Relaxed surfaces of Ta41Se10Sb6 (C2)

Miller indices refer to the conventional cell with roughly a = 13.6 Å, b = 13.6 Å, c = 12.6 Å, beta = 95.0°. A slab's termination, or an adsorbate's site, needn't be the most stable one. Unless it was free, the lattice is the bulk crystal's, which may come from another functional.

A (001) slab (12 Sb, 20 Se and 82 Ta atoms), relaxed in r2SCAN with the first 48 atoms held:
114
Lattice="9.5904 0 0 0.0039 19.1808 0 0 0 27.4453" pbc="T T F"
Ta 4.84 1.557 12.132
Ta 2.443 3.961 12.112
Ta 7.229 3.96 12.144
Ta 2.447 8.76 12.075
Ta 7.232 8.761 12.088
Ta 4.842 11.147 12.132
Ta 2.445 13.551 12.112
Ta 7.231 13.55 12.144
Ta 2.449 18.35 12.075
Ta 7.234 18.351 12.088
Ta 0.043 1.558 12.172
Ta 0.045 6.355 12.178
Ta 4.838 6.366 12.152
Ta 0.045 11.148 12.172
Ta 0.047 15.946 12.178
Ta 4.84 15.957 12.152
Ta 2.442 1.567 13.712
Ta 7.234 1.564 13.723
Ta 0.042 3.96 13.743
Ta 4.837 3.962 13.723
Ta 2.444 6.355 13.723
Ta 7.232 6.357 13.733
Ta 0.046 8.754 13.723
Ta 4.84 8.757 13.703
Ta 2.444 11.158 13.712
Ta 7.236 11.154 13.723
Ta 0.044 13.551 13.743
Ta 4.839 13.553 13.723
Ta 2.446 15.946 13.723
Ta 7.234 15.947 13.733
Ta 0.048 18.344 13.723
Ta 4.842 18.348 13.703
Ta 4.839 1.57 15.301
Ta 2.433 3.962 15.294
Ta 7.242 3.958 15.314
Ta 4.838 6.356 15.333
Ta 2.445 8.754 15.267
Ta 7.242 8.755 15.273
Ta 4.841 11.16 15.301
Ta 7.244 13.549 15.314
Ta 2.435 13.552 15.294
Ta 4.84 15.946 15.333
Ta 2.447 18.345 15.267
Ta 7.244 18.346 15.273
Ta 0.038 1.568 15.357
Ta 0.04 6.353 15.37
Ta 0.04 11.158 15.357
Ta 0.042 15.943 15.37
Ta 0.044 19.023 7.948
Sb 2.508 18.297 8.842
Sb 7.175 18.296 8.844
Sb 2.446 3.964 8.965
Sb 2.435 8.757 8.951
Sb 7.238 8.759 8.955
Sb 2.435 13.557 8.975
Se 4.854 1.599 9.343
Se 7.227 3.976 9.28
Se 4.85 11.165 9.349
Se 7.243 13.551 9.279
Se 0.05 1.772 9.388
Se 0.033 6.375 9.371
Se 4.847 6.352 9.367
Se 0.036 11.162 9.375
Se 0.039 15.908 9.377
Se 4.85 15.906 9.38
Ta 0.041 18.372 10.445
Ta 2.443 1.549 10.517
Ta 7.248 1.56 10.523
Ta 4.863 3.968 10.524
Ta 2.438 6.349 10.527
Ta 7.239 6.346 10.531
Ta 0.033 8.761 10.511
Ta 4.848 8.759 10.511
Ta 2.441 11.166 10.519
Ta 7.238 11.174 10.52
Ta 4.86 13.541 10.532
Ta 2.437 15.94 10.54
Ta 4.858 18.36 10.54
Ta 0.023 4.021 10.586
Ta 0.024 13.538 10.565
Ta 7.247 15.927 10.552
Ta 4.806 8.779 16.844
Ta 2.457 1.556 16.906
Ta 7.217 1.557 16.92
Ta 4.838 3.932 16.913
Ta 0.038 3.959 16.926
Ta 2.452 6.362 16.907
Ta 7.251 6.357 16.935
Ta 2.46 11.147 16.897
Ta 7.241 11.147 16.931
Ta 0.039 13.527 16.927
Ta 4.841 13.535 16.919
Ta 7.23 15.949 16.925
Ta 2.45 15.954 16.915
Ta 0.047 18.354 16.938
Ta 4.842 18.367 16.888
Ta 0.013 8.761 16.999
Se 2.467 3.936 18.075
Se 7.21 3.938 18.099
Se 2.465 8.763 18.076
Se 7.027 8.751 18.071
Se 7.215 13.547 18.101
Se 2.465 13.557 18.074
Se 2.454 18.355 18.064
Se 7.23 18.353 18.07
Se 4.835 1.553 18.166
Se 4.83 11.171 18.163
Sb 0.044 1.567 18.485
Sb 4.833 6.351 18.477
Sb 0.047 15.943 18.493
Sb 4.839 15.96 18.471
Sb 0.092 6.304 18.6
Sb 0.094 11.212 18.599
Ta 8.959 8.76 19.505

A (110) slab (12 Sb, 20 Se and 82 Ta atoms), relaxed in r2SCAN with the first 57 atoms held:
114
Lattice="9.5904 0 0 -0.7924 12.5703 0 0 0 32.2206" pbc="T T F"
Sb 4.826 11.197 12.21
Sb 0.044 11.283 12.157
Ta 7.226 9.646 12.334
Ta 2.434 9.653 12.31
Ta 0.038 8.108 12.42
Ta 4.836 8.071 12.42
Ta 2.442 6.464 12.522
Ta 7.23 6.474 12.52
Ta 0.043 4.922 12.619
Ta 4.836 4.895 12.61
Ta 2.432 3.274 12.715
Ta 7.243 3.3 12.732
Se 0.031 2.141 12.814
Se 4.85 2.119 12.811
Se 7.214 10.995 14.646
Ta 0.026 9.844 14.728
Ta 4.83 9.801 14.73
Se 2.456 10.962 14.65
Ta 2.431 8.183 14.811
Ta 7.24 8.203 14.814
Ta 0.04 6.635 14.911
Ta 4.835 6.615 14.91
Ta 2.441 5.008 15.013
Ta 7.227 5.04 15.012
Ta 4.856 3.43 15.107
Ta 0.017 3.46 15.086
Sb 2.429 1.881 15.199
Se 7.232 2.168 15.188
Se 4.831 11.213 17.021
Sb 0.054 11.596 17.034
Ta 2.452 9.931 17.113
Ta 7.213 9.965 17.097
Ta 4.837 8.341 17.198
Ta 0.036 8.397 17.197
Ta 2.44 6.755 17.301
Ta 7.232 6.766 17.303
Ta 0.041 5.219 17.407
Ta 4.838 5.179 17.411
Se 0.044 2.466 17.492
Ta 2.454 3.584 17.497
Ta 7.228 3.565 17.486
Se 4.847 2.386 17.561
Ta -0.005 0.604 19.256
Se 2.46 11.241 19.414
Se 7.149 11.212 19.429
Ta 0.043 10.102 19.485
Ta 4.81 10.069 19.474
Ta 2.441 8.459 19.602
Ta 7.238 8.465 19.6
Ta 0.042 6.917 19.699
Ta 4.836 6.897 19.697
Ta 2.443 5.273 19.797
Ta 7.228 5.285 19.796
Ta 0.029 3.732 19.901
Ta 4.856 3.688 19.886
Sb 2.381 2.095 20.004
Sb 7.268 2.091 20.016
Se 4.823 10.106 6.94
Sb 0.011 10.699 7.192
Se 4.84 2.114 7.483
Se 0.04 2.044 7.592
Ta 2.468 9.192 7.696
Ta 7.171 9.235 7.688
Ta 4.836 7.609 7.781
Ta 0.025 7.759 7.78
Ta 2.434 6.158 7.93
Ta 7.244 6.164 7.933
Ta 2.471 3.106 8.049
Ta 0.047 4.683 7.954
Ta 4.84 4.677 7.973
Ta 7.207 3.099 8.074
Ta 0.051 0.103 9.397
Ta 4.832 9.501 9.849
Se 2.472 10.667 9.832
Se 7.192 10.683 9.835
Ta 0.055 9.565 9.89
Ta 2.453 7.872 10.091
Ta 7.238 7.882 10.086
Ta 4.859 3.024 10.24
Ta 0.047 6.316 10.196
Ta 4.84 6.294 10.23
Ta 0.05 3.088 10.302
Ta 2.45 4.657 10.281
Ta 7.233 4.674 10.281
Sb 2.398 1.436 10.358
Sb 7.298 1.442 10.399
Sb 4.814 11.837 21.826
Sb 0.036 11.921 21.759
Ta 0.036 8.73 21.927
Ta 4.83 8.7 21.943
Ta 2.418 10.315 21.906
Ta 7.223 10.321 21.932
Ta 2.434 7.059 21.989
Ta 7.229 7.078 21.984
Ta 0.04 5.502 22.147
Ta 4.828 5.48 22.131
Ta 7.242 3.867 22.326
Ta 2.427 3.824 22.367
Se 0.036 2.712 22.47
Se 4.84 2.68 22.454
Ta 0.024 10.296 24.141
Ta 2.421 8.694 24.231
Ta 7.236 8.72 24.245
Ta 4.827 10.275 24.171
Ta 0.037 7.244 24.28
Ta 4.831 7.244 24.276
Ta 2.438 5.711 24.425
Ta 7.224 5.778 24.413
Ta 0.022 4.22 24.577
Ta 4.841 4.208 24.558
Se 2.429 11.24 24.71
Se 7.218 11.277 24.7
Se 7.226 3.292 25.249
Sb 2.434 3.129 25.517

A (001) slab (6 Sb, 10 Se and 41 Ta atoms), relaxed in r2SCAN with the first 31 atoms held:
57
Lattice="9.5904 0 0 -0.002 9.5904 0 0 0 26.0095" pbc="T T F"
Ta 0.837 0.031 10.531
Ta 3.226 2.433 10.527
Ta 8.018 2.456 10.535
Ta 5.623 4.857 10.532
Ta 8.006 7.23 10.517
Ta 5.605 0.018 10.563
Ta 3.244 7.243 10.552
Ta 0.83 2.445 12.075
Ta 5.629 2.443 12.112
Ta 8.033 4.84 12.132
Ta 0.828 7.231 12.088
Ta 5.629 7.229 12.144
Ta 3.235 0.044 12.178
Ta 8.033 0.043 12.172
Ta 3.223 4.836 12.152
Ta 0.837 0.044 13.723
Ta 5.63 0.041 13.743
Ta 3.235 2.443 13.723
Ta 8.022 2.441 13.712
Ta 0.832 4.838 13.703
Ta 5.627 4.836 13.723
Ta 3.232 7.231 13.733
Ta 8.025 7.234 13.723
Ta 0.836 2.443 15.267
Ta 5.628 2.432 15.294
Ta 3.234 4.837 15.333
Ta 8.02 4.839 15.301
Ta 0.833 7.24 15.273
Ta 5.631 7.242 15.314
Ta 3.238 0.039 15.37
Ta 8.023 0.037 15.357
Ta 0.222 0.033 7.994
Sb 0.866 2.511 8.874
Sb 0.874 7.158 8.876
Sb 5.613 2.439 8.959
Se 7.981 4.848 9.337
Se 5.609 7.229 9.271
Se 3.243 0.034 9.355
Se 7.845 0.05 9.383
Se 3.267 4.843 9.374
Ta 0.815 4.852 10.542
Ta 0.825 0.045 16.932
Ta 5.636 0.041 16.939
Ta 3.228 2.449 16.917
Ta 8.026 2.459 16.909
Ta 0.811 4.839 16.89
Ta 5.649 4.837 16.921
Ta 3.228 7.225 16.925
Ta 8.026 7.215 16.922
Se 0.822 2.452 18.062
Se 5.639 2.451 18.08
Se 0.822 7.227 18.067
Se 5.638 7.221 18.095
Se 8.028 4.835 18.164
Sb 3.223 0.044 18.495
Sb 8.031 0.044 18.486
Sb 3.223 4.836 18.468

A (110) slab (12 Sb, 20 Se and 82 Ta atoms), relaxed in r2SCAN with the first 57 atoms held:
114
Lattice="9.5904 0 0 -0.7924 12.5703 0 0 0 32.2109" pbc="T T F"
Ta 9.587 0 12.06
Se 2.462 10.636 12.218
Se 7.151 10.608 12.233
Ta 0.045 9.498 12.289
Ta 4.812 9.465 12.278
Ta 2.443 7.855 12.406
Ta 7.24 7.86 12.404
Ta 0.044 6.313 12.503
Ta 4.838 6.293 12.501
Ta 2.445 4.668 12.601
Ta 7.23 4.681 12.599
Ta 0.031 3.127 12.705
Ta 4.858 3.084 12.69
Sb 2.383 1.49 12.808
Sb 7.27 1.486 12.82
Sb 0.044 11.283 14.533
Sb 4.826 11.197 14.585
Ta 7.226 9.646 14.709
Ta 2.434 9.653 14.686
Ta 0.038 8.108 14.796
Ta 4.836 8.071 14.795
Ta 2.442 6.464 14.897
Ta 7.23 6.474 14.895
Ta 0.043 4.922 14.995
Ta 4.836 4.895 14.985
Ta 2.432 3.274 15.09
Ta 7.243 3.3 15.108
Se 0.031 2.141 15.19
Se 4.85 2.119 15.186
Se 2.456 10.962 17.026
Se 7.214 10.995 17.021
Ta 0.026 9.844 17.103
Ta 4.83 9.801 17.105
Ta 2.431 8.183 17.187
Ta 7.24 8.203 17.189
Ta 0.04 6.635 17.286
Ta 4.835 6.615 17.285
Ta 2.441 5.008 17.388
Ta 7.227 5.04 17.387
Ta 4.856 3.43 17.482
Ta 0.017 3.46 17.461
Sb 2.429 1.881 17.575
Se 7.232 2.168 17.563
Se 4.831 11.213 19.397
Sb 0.054 11.596 19.41
Ta 2.452 9.931 19.488
Ta 7.213 9.965 19.472
Ta 4.837 8.341 19.574
Ta 0.036 8.397 19.572
Ta 2.44 6.755 19.676
Ta 7.232 6.766 19.679
Ta 0.041 5.219 19.783
Ta 4.838 5.179 19.787
Se 4.847 2.386 19.936
Se 0.044 2.466 19.867
Ta 2.454 3.584 19.872
Ta 7.228 3.565 19.862
Se 2.462 9.987 7.016
Se 7.219 10.049 7.041
Sb 2.428 1.804 7.209
Se 7.22 1.99 7.489
Ta 0.038 9.131 7.686
Ta 4.847 9.075 7.688
Ta 2.433 7.5 7.772
Ta 7.25 7.538 7.769
Ta 4.84 6.033 7.922
Ta 0.038 6.069 7.916
Ta 0.025 3.033 7.988
Ta 4.838 2.994 8.017
Ta 2.438 4.515 7.965
Ta 7.224 4.58 7.969
Se 4.835 10.66 9.787
Sb 0.081 11.025 9.814
Ta 2.457 9.386 9.871
Ta 7.229 9.439 9.851
Ta 0.044 7.821 10.06
Ta 4.84 7.766 10.06
Se 0.034 1.804 10.24
Ta 2.442 2.911 10.226
Ta 2.439 6.157 10.209
Ta 7.235 6.179 10.211
Se 4.828 1.73 10.316
Ta 7.223 2.912 10.259
Ta 0.043 4.596 10.261
Ta 4.833 4.558 10.268
Ta 0.083 0.641 21.759
Se 2.469 11.311 21.794
Se 7.129 11.303 21.804
Ta 2.445 8.484 21.895
Ta 7.233 8.495 21.893
Ta 4.811 10.141 21.92
Ta 0.043 10.17 21.853
Ta 0.049 6.944 21.985
Ta 4.84 6.904 21.96
Ta 2.451 5.278 22.131
Ta 7.24 5.282 22.13
Ta 4.863 3.647 22.315
Ta 0.053 3.721 22.346
Sb 2.402 2.121 22.501
Sb 7.304 2.103 22.506
Ta 2.452 10.128 24.109
Ta 7.173 10.116 24.125
Ta 4.828 8.578 24.211
Ta 0.034 8.69 24.19
Ta 2.444 7.098 24.264
Ta 7.24 7.097 24.263
Ta 4.84 5.618 24.388
Ta 0.062 5.673 24.448
Sb -0.005 11.684 24.353
Ta 2.442 4.065 24.565
Ta 7.269 4.084 24.555
Sb 4.813 11.301 24.992
Se 4.858 3.178 25.229
Se 0.058 3.235 25.279

A (11-1) slab (12 Sb, 20 Se and 82 Ta atoms), relaxed in r2SCAN with the first 77 atoms held:
114
Lattice="9.5904 0 0 -0.7904 15.3229 0 0 0 34.1016" pbc="T T F"
Ta 5.625 0.195 12.031
Ta 0.82 0.23 12.057
Ta 2.444 11.534 12.136
Ta 7.236 11.54 12.145
Ta 4.859 7.524 12.239
Ta 0.033 7.548 12.278
Se 3.251 1.151 12.694
Se 8.008 1.18 12.711
Ta 4.841 12.836 13.047
Ta 0.04 12.881 13.081
Ta 2.447 8.816 13.16
Ta 7.232 8.827 13.166
Se 0.033 5.226 13.602
Se 4.852 5.211 13.586
Ta 2.456 14.131 13.973
Ta 7.217 14.168 13.982
Ta 4.84 10.147 14.096
Ta 0.046 10.162 14.11
Ta 2.434 6.173 14.232
Ta 7.245 6.182 14.262
Se 4.835 15.189 14.702
Sb 0.849 0.157 14.951
Ta 2.445 11.427 14.997
Ta 7.242 11.432 14.999
Ta 0.045 7.52 15.187
Ta 4.838 7.505 15.163
Sb 2.431 3.533 15.302
Se 7.234 3.765 15.472
Ta 0.047 12.783 15.933
Ta 4.814 12.764 15.903
Ta 2.444 8.785 16.074
Ta 7.232 8.794 16.079
Ta 0.019 4.837 16.2
Ta 4.858 4.801 16.197
Se 2.464 13.716 16.588
Se 7.153 13.685 16.582
Ta 0.04 10.132 17.022
Ta 4.838 10.103 16.998
Ta 2.443 6.092 17.11
Ta 7.229 6.117 17.129
Se 4.849 2.452 17.461
Se 0.046 2.558 17.458
Ta 9.587 0.002 17.673
Ta 2.436 11.407 17.901
Ta 7.228 11.387 17.915
Ta 0.042 7.426 18.047
Ta 4.837 7.411 18.033
Ta 7.23 3.42 18.14
Ta 2.456 3.428 18.16
Sb 4.828 12.676 18.787
Sb 0.046 12.775 18.8
Ta 2.433 8.697 18.936
Ta 7.242 8.711 18.95
Ta 4.84 4.727 19.089
Ta 0.043 4.761 19.112
Sb 2.383 0.699 19.188
Sb 7.27 0.688 19.195
Ta 0.028 10.046 19.908
Ta 4.832 10.011 19.883
Ta 2.442 6.027 19.988
Ta 7.234 6.034 19.997
Ta 0.031 2.041 20.13
Ta 4.858 2.017 20.091
Se 2.458 10.967 20.546
Se 7.216 10.996 20.563
Ta 4.839 7.329 20.899
Ta 0.038 7.374 20.933
Ta 2.445 3.31 21.012
Ta 7.23 3.321 21.018
Se 4.06 15.027 21.438
Se -0.759 15.043 21.454
Ta 2.454 8.624 21.825
Ta 7.215 8.661 21.834
Ta 4.838 4.641 21.948
Ta 0.044 4.655 21.962
Ta 2.432 0.666 22.084
Ta 7.243 0.676 22.114
Sb 2.52 10.48 6.961
Se 7.216 10.013 7.479
Se 1.487 7.881 7.743
Ta 0.016 10.163 8.484
Ta 4.863 10.566 8.539
Ta 2.395 11.678 9.433
Ta 7.282 11.776 9.417
Se 4.818 8.086 9.514
Ta -0.125 7.614 9.616
Ta 2.392 8.958 10.146
Ta 7.2 9.037 10.207
Ta 4.851 12.947 10.3
Ta 0.035 12.956 10.347
Sb 7.31 6.335 11.212
Ta 0.04 10.249 11.238
Ta 4.826 10.273 11.245
Ta 2.421 14.178 11.173
Ta 7.254 14.21 11.195
Sb 2.36 6.319 11.279
Se 4.831 9.618 22.584
Ta 2.439 5.911 22.831
Ta 7.236 5.918 22.832
Sb 0.045 9.867 22.772
Ta 4.836 2.02 22.914
Ta 0.05 1.997 22.964
Ta 2.44 3.265 23.761
Ta 7.238 3.264 23.769
Ta 4.837 7.19 23.826
Ta 0.04 7.198 23.863
Se 2.456 8.145 24.54
Se 7.217 8.152 24.541
Ta 0.046 4.498 24.689
Ta 4.838 4.486 24.682
Ta 2.445 5.746 25.577
Ta 7.233 5.743 25.571
Sb 4.84 6.144 26.947
Sb 0.043 6.146 26.956

A (210) slab (24 Sb, 40 Se and 164 Ta atoms), relaxed in r2SCAN with the first 81 atoms held:
228
Lattice="12.5952 0 0 1.2067 30.3017 0 0 0 26.7928" pbc="T T F"
Ta 6.589 7.021 11.357
Ta 6.901 14.598 11.36
Ta 7.213 22.175 11.363
Ta 7.504 29.744 11.363
Ta 3.423 7.135 11.602
Ta 3.721 14.706 11.603
Ta 4.045 22.285 11.624
Ta 4.326 29.883 11.622
Sb 12.078 24.267 11.734
Se 10.74 1.623 11.804
Sb 11.569 9.075 11.76
Se 11.389 16.673 11.777
Ta 7.993 1.649 11.992
Ta 8.378 9.232 11.984
Ta 8.617 16.812 11.993
Ta 8.958 24.377 11.992
Ta 4.82 1.786 12.244
Ta 5.206 9.35 12.245
Ta 5.448 16.928 12.244
Ta 5.788 24.508 12.235
Se 2.458 9.486 12.38
Sb 1.629 1.87 12.504
Sb 2.327 17.067 12.487
Se 3.016 24.596 12.476
Ta 9.747 3.892 12.606
Ta 10.095 11.455 12.619
Ta 10.427 19.017 12.639
Ta 10.687 26.593 12.614
Ta 6.579 3.986 12.873
Ta 6.901 11.562 12.872
Ta 7.223 19.137 12.872
Ta 7.504 26.708 12.875
Ta 3.375 4.1 13.109
Ta 3.707 11.7 13.111
Ta 4.055 19.293 13.109
Ta 4.321 26.847 13.125
Sb 12.465 28.807 13.189
Se 11.063 6.066 13.267
Se 11.49 13.66 13.273
Se 11.726 21.249 13.296
Ta 8.289 6.191 13.506
Ta 8.623 13.77 13.497
Ta 8.938 21.337 13.502
Ta 9.297 28.919 13.504
Ta 5.109 6.318 13.755
Ta 5.467 13.89 13.761
Ta 5.782 21.475 13.757
Ta 6.117 29.041 13.754
Sb 1.941 6.501 14.033
Se 2.679 14.002 13.955
Se 2.915 21.587 13.98
Se 3.342 29.157 13.998
Ta 9.776 0.828 14.148
Ta 10.079 8.401 14.119
Ta 0.603 9.086 14.106
Ta 10.36 15.96 14.136
Ta 10.684 23.55 14.151
Ta 6.61 0.954 14.386
Ta 6.901 8.524 14.386
Ta 7.192 16.102 14.381
Ta 7.504 23.679 14.384
Ta 3.441 1.065 14.648
Ta 3.723 8.663 14.645
Ta 4.026 16.216 14.625
Ta 4.324 23.788 14.627
Sb 11.475 3.047 14.757
Se 11.344 10.704 14.827
Sb 12.172 18.156 14.784
Se 11.992 25.754 14.801
Ta 8.354 3.157 15.015
Ta 8.596 10.73 15.016
Ta 8.982 18.313 15.007
Ta 9.22 25.893 15.017
Ta 5.185 3.287 15.258
Ta 5.424 10.868 15.267
Ta 5.809 18.432 15.269
Ta 6.051 26.009 15.267
Se 3.061 18.567 15.403
Se 2.413 3.376 15.5
Sb 2.233 10.951 15.528
Sb 2.931 26.149 15.511
Se 3.218 26.4 7.418
Se 2.317 3.57 7.503
Se 2.622 11.281 7.467
Sb 2.362 18.891 7.477
Ta 7.683 3.096 7.737
Ta 7.963 10.694 7.798
Ta 8.25 18.243 7.761
Ta 8.538 25.849 7.762
Ta 5.041 10.666 7.934
Sb 10.849 15.417 7.88
Ta 4.777 3.106 7.966
Ta 5.223 18.391 7.956
Ta 5.629 25.897 7.963
Ta 9.52 12.92 8.214
Ta 9.866 20.414 8.197
Ta 10.106 28.054 8.22
Ta 9.196 5.336 8.292
Sb 10.788 0.08 8.531
Ta 6.288 5.443 8.464
Se 10.521 7.664 8.473
Ta 6.598 13.016 8.478
Ta 6.949 20.61 8.463
Se 11.403 22.649 8.491
Ta 7.215 28.202 8.451
Ta 3.313 5.603 8.703
Ta 3.636 13.22 8.745
Ta 4.04 20.817 8.668
Ta 4.228 28.348 8.691
Sb 2.044 8.018 8.929
Ta 7.754 0.131 9.047
Ta 7.906 7.762 9.019
Ta 1.164 20.919 8.977
Ta 8.646 22.825 9.045
Sb 2.622 23.221 8.971
Se 1.95 0.388 9.123
Ta 8.277 15.204 9.066
Ta 4.671 0.326 9.244
Se 2.589 15.518 9.216
Ta 5.268 15.491 9.217
Ta 4.903 7.872 9.255
Ta 5.563 23.124 9.289
Ta 9.462 2.407 9.606
Ta 9.792 9.929 9.617
Ta 10.022 17.478 9.564
Ta 10.349 25.035 9.569
Ta 6.35 2.466 10.008
Ta 3.062 2.594 10.02
Ta 6.643 10.061 10.011
Ta 3.388 10.229 9.983
Ta 6.922 17.644 9.971
Ta 3.662 17.775 10.022
Ta 7.262 25.209 10.007
Ta 3.995 25.379 10.046
Se 10.877 4.578 10.195
Se 11.127 12.185 10.159
Sb 11.75 19.571 10.2
Se 11.664 27.242 10.161
Ta 8.013 4.699 10.541
Ta 8.332 12.269 10.537
Ta 8.692 19.833 10.536
Ta 8.911 27.402 10.531
Ta 4.85 4.795 10.769
Ta 5.154 12.383 10.772
Ta 5.512 19.964 10.782
Ta 5.716 27.545 10.768
Ta 0.038 0.067 10.899
Se 2.053 4.934 10.928
Se 2.677 20.145 10.907
Se 2.3 12.521 10.964
Sb 2.529 27.75 10.962
Ta 9.802 6.886 11.083
Ta 10.074 14.489 11.071
Ta 10.465 22.036 11.061
Ta 10.746 29.593 11.055
Ta 10.167 5.371 15.689
Ta 10.408 12.942 15.657
Ta 10.787 20.509 15.681
Ta 11.045 28.061 15.672
Ta 6.898 5.482 15.807
Ta 7.202 13.091 15.801
Ta 7.51 20.61 15.831
Ta 7.826 28.208 15.811
Ta 3.662 5.603 16.203
Ta 3.895 13.189 16.193
Se 11.715 15.096 16.205
Ta 4.243 20.774 16.176
Ta 4.596 28.347 16.183
Sb 11.87 7.719 16.324
Se 12.121 22.782 16.342
Se 11.142 0.043 16.376
Ta 8.667 7.686 16.43
Ta 8.915 15.291 16.424
Ta 9.212 22.827 16.436
Ta 8.333 0.1 16.452
Ta 5.749 15.384 16.633
Ta 5.203 0.218 16.665
Ta 5.528 7.792 16.694
Ta 6.08 22.944 16.68
Se 2.371 0.363 17.049
Se 3.304 23.126 17
Ta 10.016 2.342 17.08
Se 2.794 7.948 17.093
Ta 10.285 9.995 17.123
Ta 10.904 24.998 17.103
Sb 2.546 15.588 17.18
Ta 10.656 17.467 17.191
Ta 1.277 18.156 17.289
Ta 6.84 2.44 17.387
Ta 7.129 10.088 17.383
Ta 7.529 17.605 17.363
Ta 7.711 25.192 17.368
Ta 3.863 2.501 17.591
Ta 4.182 10.157 17.582
Ta 4.471 17.645 17.593
Ta 4.743 25.311 17.582
Ta 9.497 27.39 17.948
Ta 8.534 4.649 17.97
Ta 8.868 12.388 17.976
Ta 9.16 19.835 17.96
Se 11.877 19.719 18.101
Se 11.175 4.33 18.227
Ta 5.52 4.8 18.161
Ta 5.902 12.466 18.167
Ta 6.084 19.947 18.191
Ta 6.488 27.552 18.19
Ta 10.217 6.716 18.339
Sb 11.706 11.999 18.387
Ta 10.561 14.518 18.442
Ta 10.747 22.044 18.402
Sb 12.301 26.997 18.436
Ta 11.093 29.489 18.437
Ta 7.513 14.723 18.621
Ta 7.195 6.956 18.666
Ta 7.724 22.116 18.67
Ta 8.104 29.733 18.676
Sb 3.137 19.812 18.843
Ta 4.346 7 18.944
Se 3.397 12.297 18.888
Ta 4.644 14.701 18.889
Ta 4.853 22.162 18.882
Se 3.952 27.458 18.878
Ta 5.277 29.811 18.887
Se 8.923 8.899 19.077
Se 8.612 1.406 19.162
Sb 2.885 4.599 19.183
Sb 12.489 16.467 19.169
Se 9.405 24.138 19.158
